Relaxed structures from a DFT study of Ga on As's site at the Ga core of the 30° Shockley partial in GaAs (F-43m)

They can include metastable forms and reference structures, such as a clean host or a free molecule. Learned potentials proposed many of the starting structures, and made any amorphous part.

The defect in the dipole's cell (As287Ga289, charge -2), relaxed in r2SCAN:
576
Lattice="21.4436 -19.6645 0.9696 20.3312 19.6645 -0.8532 0 0 16.0337" pbc="T T T"
As 12.503 9.395 -0.354
Ga 28.723 10.223 -0.287
As 17.198 6.132 -0.184
As 24.152 6.12 -0.154
Ga 19.519 6.942 -0.152
Ga 26.458 6.937 -0.207
As 19.491 9.394 -0.164
As 26.425 9.39 -0.21
Ga 14.832 10.221 -0.23
Ga 21.806 10.207 -0.158
As 14.859 12.679 -0.208
Ga 24.114 13.48 -0.151
Ga 17.264 3.682 -0.119
Ga 24.224 3.665 -0.102
As 21.807 12.662 -0.123
Ga 17.186 13.488 -0.128
As 24.14 15.935 -0.075
Ga 22.031 0.394 0.042
As 17.268 15.942 -0.038
Ga 19.588 16.775 -0.013
As 12.969 -0.455 0.141
Ga 15.216 0.414 0.051
Ga 26.844 -2.869 0.228
Ga 12.987 -2.916 0.286
As 31.647 -3.579 0.401
Ga 10.729 -6.304 0.47
Ga 31.65 -6.053 0.481
As 10.757 -3.894 0.476
As 8.392 -7.006 0.596
Ga 6.1 -2.897 0.721
Ga 34 -2.83 0.855
As 6.141 -0.423 0.861
Ga 3.902 0.447 0.968
As 41.228 -0.423 1.104
Ga 38.933 0.407 1.162
As 4.219 2.889 1.204
As 34.171 -0.374 1.281
Ga 6.58 3.696 1.265
As 6.638 6.152 1.366
Ga 34.485 3.746 1.512
As 34.522 6.191 1.54
Ga 8.985 6.943 1.554
Ga 11.339 10.26 1.618
As 11.429 2.811 1.682
As 32.187 2.989 1.672
As 13.696 6.124 1.725
Ga 29.907 6.994 1.672
As 29.89 9.436 1.695
As 9.584 -0.619 1.766
Ga 13.748 3.673 1.799
Ga 27.679 3.685 1.85
As 27.618 6.143 1.793
Ga 16.022 6.947 1.807
As 16.006 9.4 1.786
As 22.963 9.388 1.841
Ga 18.329 10.213 1.84
Ga 25.271 10.204 1.802
As 25.264 12.656 1.834
As 30.043 -0.416 1.941
As 18.435 2.855 1.908
As 25.382 2.854 1.909
Ga 20.749 3.668 1.917
As 20.682 6.121 1.86
Ga 22.995 6.934 1.851
As 18.345 12.668 1.877
Ga 20.661 13.487 1.895
As 23.218 -0.421 2.047
Ga 25.525 0.396 2.002
As 20.719 15.943 1.981
Ga 23.029 16.777 1.961
As 16.278 -0.418 2.111
Ga 11.767 0.4 2.075
Ga 18.578 0.406 2.067
As 18.73 -16.79 2.212
Ga 21.038 -15.957 2.178
As 21.031 -3.686 2.193
Ga 16.407 -2.87 2.214
Ga 23.345 -2.874 2.195
As 21.105 -13.501 2.252
Ga 16.493 -12.672 2.314
Ga 23.425 -12.68 2.26
As 16.499 -10.22 2.336
As 23.451 -10.224 2.287
Ga 18.808 -9.406 2.291
Ga 25.779 -9.406 2.327
As 18.787 -6.954 2.273
As 25.773 -6.951 2.301
Ga 21.1 -6.139 2.255
As 14.114 -3.704 2.306
As 28.056 -3.673 2.276
Ga 30.397 -2.836 2.321
Ga 14.154 -6.158 2.352
Ga 28.107 -6.127 2.365
Ga 9.557 -3.007 2.407
Ga 32.173 0.641 2.371
As 30.454 -10.249 2.479
Ga 11.874 -9.441 2.468
As 11.86 -6.997 2.496
As 32.8 -6.936 2.535
Ga 7.234 -6.199 2.615
As 7.254 -3.754 2.669
Ga 7.495 0.421 2.747
Ga 35.14 -6.149 2.758
As 35.197 -3.692 2.85
Ga 37.548 -2.897 2.941
As 2.835 -0.422 2.978
Ga 0.548 0.421 3.04
As 37.791 -0.439 3.151
Ga 35.5 0.354 3.248
As 7.796 2.833 3.258
As 35.614 2.85 3.465
Ga 10.171 3.595 3.607
As 10.166 6.077 3.593
Ga 33.375 6.986 3.564
Ga 31.081 3.837 3.687
As 31.047 6.257 3.68
Ga 12.498 6.934 3.7
As 12.499 9.404 3.651
Ga 28.736 10.224 3.719
As 14.932 2.847 3.844
As 28.837 2.857 3.837
As 17.195 6.122 3.826
Ga 26.462 6.956 3.799
As 19.495 9.39 3.844
As 26.429 9.407 3.798
Ga 14.831 10.222 3.778
As 14.851 12.682 3.809
As 21.917 2.853 3.932
Ga 17.258 3.669 3.894
Ga 24.222 3.668 3.906
As 24.159 6.124 3.853
Ga 19.517 6.936 3.858
Ga 21.811 10.209 3.85
As 21.822 12.666 3.884
Ga 17.18 13.487 3.884
Ga 24.132 13.489 3.857
As 24.19 15.948 3.929
Ga 22.062 0.4 4.04
Ga 28.921 0.366 3.968
As 17.239 15.943 3.979
Ga 19.563 16.773 3.997
As 19.765 -0.419 4.062
As 26.628 -0.426 4.052
Ga 15.06 0.406 4.086
As 22.184 -16.781 4.175
Ga 17.572 -15.969 4.234
Ga 24.511 -15.948 4.185
As 17.569 -3.692 4.217
As 24.531 -3.69 4.217
Ga 19.87 -2.871 4.185
As 12.733 -0.435 4.197
As 17.636 -13.507 4.301
As 24.584 -13.493 4.268
Ga 19.945 -12.684 4.264
Ga 26.918 -12.675 4.33
As 19.964 -10.227 4.292
As 26.954 -10.216 4.348
Ga 22.282 -9.409 4.288
As 15.324 -6.965 4.341
As 22.267 -6.955 4.269
Ga 17.628 -6.144 4.279
Ga 24.592 -6.143 4.292
Ga 12.939 -2.883 4.299
Ga 26.861 -2.874 4.251
As 13.046 -10.241 4.44
Ga 15.345 -9.414 4.352
As 29.304 -6.926 4.406
As 31.664 -3.585 4.405
Ga 29.293 -9.395 4.458
Ga 10.67 -6.14 4.488
Ga 31.644 -6.065 4.504
As 10.636 -3.66 4.5
As 8.383 -6.991 4.604
Ga 6.174 -2.899 4.722
As 6.418 -0.435 4.818
Ga 34.043 -2.859 4.865
Ga 4.091 0.421 4.939
Ga 32.248 0.637 4.858
As 41.152 -0.425 5.132
Ga 38.858 0.408 5.209
As 4.249 2.877 5.202
As 34.376 -0.438 5.283
Ga 6.596 3.685 5.26
As 6.648 6.145 5.364
Ga 34.507 3.743 5.49
As 34.53 6.188 5.547
As 32.224 2.968 5.638
Ga 8.99 6.941 5.558
Ga 11.336 10.263 5.628
As 11.386 2.787 5.713
As 13.684 6.103 5.73
Ga 29.902 7.001 5.71
As 29.887 9.441 5.714
Ga 13.728 3.645 5.812
Ga 27.67 3.686 5.82
As 27.613 6.144 5.794
Ga 16.014 6.935 5.813
As 16.003 9.391 5.791
Ga 18.328 10.206 5.844
Ga 25.268 10.201 5.815
As 30.235 -0.358 5.943
As 18.44 2.855 5.916
As 25.375 2.852 5.915
Ga 20.753 3.669 5.927
As 20.684 6.121 5.869
Ga 22.996 6.933 5.857
As 22.962 9.387 5.851
As 18.349 12.661 5.879
As 25.258 12.651 5.851
Ga 20.665 13.485 5.895
Ga 23.039 16.782 5.949
Ga 18.595 0.406 6.04
Ga 25.488 0.394 6.046
As 20.731 15.942 5.97
As 16.303 -0.423 6.06
As 23.191 -0.425 6.07
As 18.712 -16.79 6.225
Ga 21.026 -15.956 6.19
As 21.033 -3.688 6.2
Ga 16.407 -2.874 6.21
Ga 23.347 -2.877 6.2
As 21.099 -13.5 6.262
Ga 16.498 -12.671 6.32
Ga 23.419 -12.673 6.271
As 16.5 -10.219 6.348
As 23.451 -10.218 6.296
Ga 18.808 -9.406 6.301
Ga 25.781 -9.399 6.342
As 18.785 -6.954 6.286
As 25.78 -6.942 6.313
Ga 14.159 -6.162 6.346
Ga 21.098 -6.14 6.267
As 14.115 -3.709 6.285
As 28.081 -3.653 6.29
Ga 30.428 -2.798 6.334
Ga 11.626 0.388 6.271
Ga 11.873 -9.444 6.442
As 11.862 -7.002 6.437
Ga 28.118 -6.113 6.39
As 30.454 -10.252 6.491
As 32.791 -6.931 6.555
Ga 7.228 -6.211 6.635
Ga 9.524 -3.005 6.626
As 7.227 -3.771 6.717
Ga 35.132 -6.147 6.782
As 35.174 -3.691 6.895
As 2.872 -0.414 6.914
Ga 7.35 0.44 6.948
Ga 37.522 -2.887 6.964
Ga 0.578 0.42 6.995
As 37.7 -0.423 7.209
As 9.516 -0.612 7.255
As 7.758 2.857 7.286
Ga 35.394 0.426 7.355
As 35.594 2.892 7.487
Ga 10.149 3.611 7.629
As 10.156 6.085 7.605
Ga 33.368 6.992 7.569
As 12.504 9.388 7.647
Ga 31.086 3.719 7.681
As 31.068 6.178 7.678
Ga 12.496 6.927 7.701
Ga 28.722 10.223 7.731
As 28.806 2.897 7.828
As 17.198 6.132 7.835
Ga 26.457 6.937 7.809
As 26.425 9.39 7.807
Ga 14.831 10.218 7.781
As 14.858 12.673 7.816
Ga 29.003 0.453 7.913
As 21.915 2.848 7.943
As 14.95 2.851 7.852
Ga 17.264 3.682 7.899
Ga 24.223 3.665 7.917
As 24.152 6.12 7.863
Ga 19.518 6.942 7.866
As 19.49 9.394 7.855
Ga 21.805 10.208 7.86
As 21.807 12.663 7.896
Ga 17.186 13.486 7.883
Ga 24.114 13.481 7.868
As 24.14 15.935 7.943
As 26.7 -0.414 8.025
As 17.273 15.94 7.964
Ga 19.591 16.774 7.991
As 19.724 -0.417 8.08
Ga 15.216 0.414 8.069
Ga 22.03 0.394 8.06
As 22.191 -16.783 8.173
Ga 24.518 -15.951 8.182
As 17.558 -3.687 8.227
As 24.531 -3.684 8.216
Ga 19.865 -2.87 8.192
As 12.969 -0.455 8.159
Ga 17.57 -15.966 8.251
As 17.633 -13.505 8.312
As 24.587 -13.497 8.267
Ga 19.943 -12.684 8.276
Ga 26.922 -12.685 8.333
As 19.965 -10.228 8.3
Ga 22.282 -9.408 8.298
As 22.27 -6.954 8.276
Ga 17.618 -6.141 8.289
Ga 24.594 -6.137 8.302
Ga 12.986 -2.915 8.305
Ga 26.861 -2.87 8.263
As 13.025 -10.22 8.447
As 26.954 -10.224 8.356
Ga 15.334 -9.413 8.361
As 15.31 -6.96 8.352
As 29.301 -6.926 8.424
As 31.619 -3.571 8.418
Ga 29.291 -9.395 8.471
Ga 10.729 -6.304 8.488
Ga 31.641 -6.05 8.533
As 10.757 -3.894 8.494
As 8.392 -7.006 8.613
Ga 6.101 -2.897 8.738
Ga 33.987 -2.835 8.911
As 6.141 -0.423 8.877
Ga 3.901 0.445 8.984
As 41.222 -0.425 9.117
Ga 38.925 0.403 9.187
As 4.218 2.887 9.221
As 34.158 -0.38 9.318
Ga 6.579 3.693 9.282
As 6.636 6.147 9.384
Ga 34.481 3.741 9.527
As 34.521 6.188 9.554
Ga 8.981 6.943 9.571
Ga 11.342 10.256 9.617
As 11.428 2.812 9.699
As 32.188 2.979 9.695
As 13.691 6.129 9.739
Ga 29.908 6.992 9.689
As 29.89 9.435 9.711
As 9.583 -0.619 9.784
Ga 13.746 3.677 9.815
As 27.619 6.138 9.804
Ga 16.018 6.95 9.823
As 16 9.403 9.804
Ga 25.27 10.203 9.82
As 30.024 -0.413 9.94
As 18.435 2.856 9.927
As 25.384 2.851 9.923
Ga 20.75 3.669 9.936
Ga 27.682 3.679 9.863
As 20.682 6.122 9.878
Ga 22.995 6.934 9.869
As 22.962 9.389 9.859
Ga 18.324 10.217 9.856
As 18.339 12.671 9.894
As 25.263 12.656 9.852
Ga 20.655 13.488 9.911
Ga 25.53 0.393 10.023
As 20.713 15.944 9.995
Ga 23.024 16.776 9.976
As 16.278 -0.416 10.129
As 23.221 -0.423 10.061
Ga 11.766 0.401 10.092
Ga 18.579 0.407 10.085
As 18.726 -16.793 10.229
Ga 21.034 -15.96 10.194
As 21.039 -3.686 10.204
Ga 16.409 -2.869 10.232
Ga 23.356 -2.877 10.205
As 21.102 -13.504 10.268
Ga 16.492 -12.673 10.331
Ga 23.421 -12.682 10.277
As 23.447 -10.227 10.303
Ga 18.808 -9.407 10.307
Ga 25.773 -9.406 10.348
As 18.787 -6.954 10.289
As 25.771 -6.952 10.319
Ga 21.101 -6.139 10.272
As 14.115 -3.703 10.323
As 28.066 -3.661 10.278
As 16.499 -10.221 10.352
Ga 14.154 -6.158 10.369
Ga 28.103 -6.115 10.409
Ga 9.556 -3.007 10.426
Ga 30.427 -2.817 10.433
Ga 32.149 0.629 10.412
As 30.452 -10.254 10.503
Ga 11.874 -9.442 10.484
As 11.86 -6.997 10.513
As 32.791 -6.963 10.562
Ga 7.233 -6.199 10.632
As 7.252 -3.754 10.688
Ga 35.118 -6.136 10.77
Ga 7.494 0.421 10.764
As 35.207 -3.687 10.89
Ga 37.54 -2.908 10.938
As 2.833 -0.423 10.994
Ga 0.543 0.417 11.055
As 37.785 -0.446 11.169
Ga 35.498 0.362 11.285
As 7.796 2.833 11.275
As 35.615 2.859 11.479
Ga 10.17 3.598 11.623
As 10.165 6.078 11.61
Ga 33.375 6.986 11.58
Ga 31.081 3.836 11.706
As 31.049 6.257 11.696
Ga 12.496 6.942 11.716
As 12.493 9.407 11.667
Ga 28.736 10.223 11.735
As 17.191 6.126 11.843
Ga 26.465 6.949 11.815
As 26.431 9.402 11.814
Ga 14.821 10.232 11.795
As 14.84 12.689 11.824
As 14.929 2.853 11.862
As 21.92 2.851 11.949
As 28.835 2.862 11.852
Ga 17.256 3.673 11.911
Ga 24.226 3.665 11.923
As 24.16 6.122 11.869
Ga 19.514 6.94 11.875
As 19.49 9.394 11.861
Ga 21.807 10.211 11.867
As 21.817 12.668 11.902
Ga 17.167 13.493 11.9
Ga 24.128 13.489 11.874
As 24.183 15.949 11.947
Ga 28.927 0.374 11.983
As 17.232 15.948 11.992
Ga 19.554 16.77 12.013
As 19.768 -0.419 12.079
As 26.633 -0.43 12.067
Ga 15.059 0.411 12.103
Ga 22.068 0.398 12.057
As 22.178 -16.786 12.191
Ga 24.504 -15.954 12.201
As 17.575 -3.691 12.233
As 24.53 -3.69 12.231
Ga 19.878 -2.871 12.199
As 12.733 -0.434 12.215
Ga 17.572 -15.965 12.251
As 17.637 -13.504 12.317
As 24.576 -13.502 12.284
Ga 19.945 -12.683 12.281
Ga 26.907 -12.685 12.346
As 19.963 -10.227 12.308
Ga 22.28 -9.409 12.305
As 22.265 -6.956 12.285
Ga 17.63 -6.143 12.295
Ga 24.59 -6.143 12.308
Ga 12.94 -2.882 12.316
Ga 26.864 -2.885 12.258
As 26.941 -10.233 12.364
Ga 15.346 -9.413 12.368
As 15.326 -6.964 12.357
As 29.318 -6.943 12.417
Ga 31.679 -3.555 12.386
As 13.047 -10.241 12.455
Ga 29.271 -9.391 12.473
Ga 10.67 -6.14 12.504
Ga 31.643 -5.96 12.505
As 10.637 -3.66 12.517
As 8.383 -6.991 12.621
Ga 6.169 -2.898 12.74
As 6.416 -0.435 12.835
Ga 33.94 -2.853 12.896
Ga 32.252 0.615 12.904
Ga 4.088 0.42 12.956
As 41.152 -0.427 13.149
Ga 38.857 0.405 13.223
As 4.247 2.876 13.218
As 34.399 -0.424 13.318
Ga 6.595 3.685 13.276
As 6.647 6.143 13.379
Ga 34.504 3.746 13.505
As 34.531 6.191 13.563
Ga 8.988 6.947 13.573
As 11.386 2.789 13.73
As 32.225 2.964 13.653
Ga 29.903 7.002 13.726
As 29.888 9.442 13.731
Ga 11.341 10.27 13.656
Ga 13.726 3.654 13.831
Ga 27.674 3.683 13.841
As 13.679 6.113 13.751
As 27.615 6.141 13.813
Ga 16.011 6.941 13.831
As 15.998 9.397 13.807
Ga 25.269 10.199 13.83
As 18.441 2.856 13.932
As 25.378 2.851 13.933
Ga 20.754 3.668 13.942
As 20.684 6.121 13.884
Ga 22.997 6.933 13.873
As 22.961 9.387 13.866
Ga 18.323 10.211 13.862
As 25.257 12.649 13.866
As 18.342 12.666 13.895
Ga 20.659 13.487 13.914
As 30.215 -0.358 13.963
As 20.72 15.944 13.992
Ga 23.032 16.782 13.969
As 16.304 -0.422 14.075
As 23.196 -0.425 14.089
Ga 18.597 0.406 14.056
Ga 25.495 0.392 14.057
As 18.711 -16.79 14.241
Ga 21.023 -15.958 14.206
As 21.036 -3.687 14.219
Ga 16.41 -2.874 14.225
Ga 23.352 -2.878 14.215
As 21.098 -13.501 14.279
Ga 16.499 -12.668 14.337
Ga 23.416 -12.675 14.287
As 23.447 -10.221 14.313
Ga 18.809 -9.405 14.319
As 18.786 -6.953 14.304
As 25.779 -6.945 14.327
Ga 21.099 -6.14 14.284
As 14.118 -3.708 14.301
As 28.057 -3.645 14.316
Ga 30.429 -2.833 14.256
Ga 11.626 0.39 14.288
As 16.501 -10.217 14.365
Ga 25.775 -9.4 14.354
Ga 14.16 -6.161 14.363
Ga 28.116 -6.103 14.373
As 30.456 -10.25 14.5
Ga 11.875 -9.445 14.459
As 11.864 -7.002 14.454
As 32.792 -6.946 14.548
Ga 9.523 -3.005 14.642
Ga 7.227 -6.212 14.651
As 7.226 -3.771 14.732
Ga 35.114 -6.13 14.797
As 35.195 -3.671 14.887
As 2.872 -0.415 14.932
Ga 37.522 -2.887 14.991
Ga 0.578 0.42 15.01
Ga 7.35 0.441 14.965
As 37.708 -0.419 15.229
As 9.516 -0.611 15.27
Ga 35.411 0.46 15.349
As 7.758 2.858 15.303
As 35.602 2.915 15.507
Ga 10.149 3.613 15.646
As 10.157 6.087 15.621
Ga 33.369 6.992 15.585
Ga 31.085 3.723 15.686
As 31.068 6.181 15.695
Ga 12.496 6.933 15.731
Ga 29.007 0.45 15.912
As 14.951 2.851 15.868
As 28.806 2.899 15.861
As 26.702 -0.412 16.049
As 21.916 2.848 15.96
As 19.725 -0.418 16.096
As 22.191 -16.783 16.19
Ga 24.518 -15.951 16.198
As 17.558 -3.687 16.243
As 24.519 -3.684 16.249
Ga 19.865 -2.869 16.209
Ga 17.577 -15.957 16.268
As 17.637 -13.498 16.329
As 24.587 -13.496 16.284
Ga 19.946 -12.68 16.293
Ga 26.923 -12.684 16.347
As 19.967 -10.225 16.318
Ga 22.283 -9.407 16.314
As 22.27 -6.953 16.294
Ga 17.618 -6.14 16.306
Ga 24.595 -6.138 16.311
As 26.956 -10.223 16.369
Ga 15.335 -9.412 16.378
As 15.31 -6.959 16.369
As 29.306 -6.922 16.42
As 13.026 -10.22 16.465
Ga 29.292 -9.39 16.474
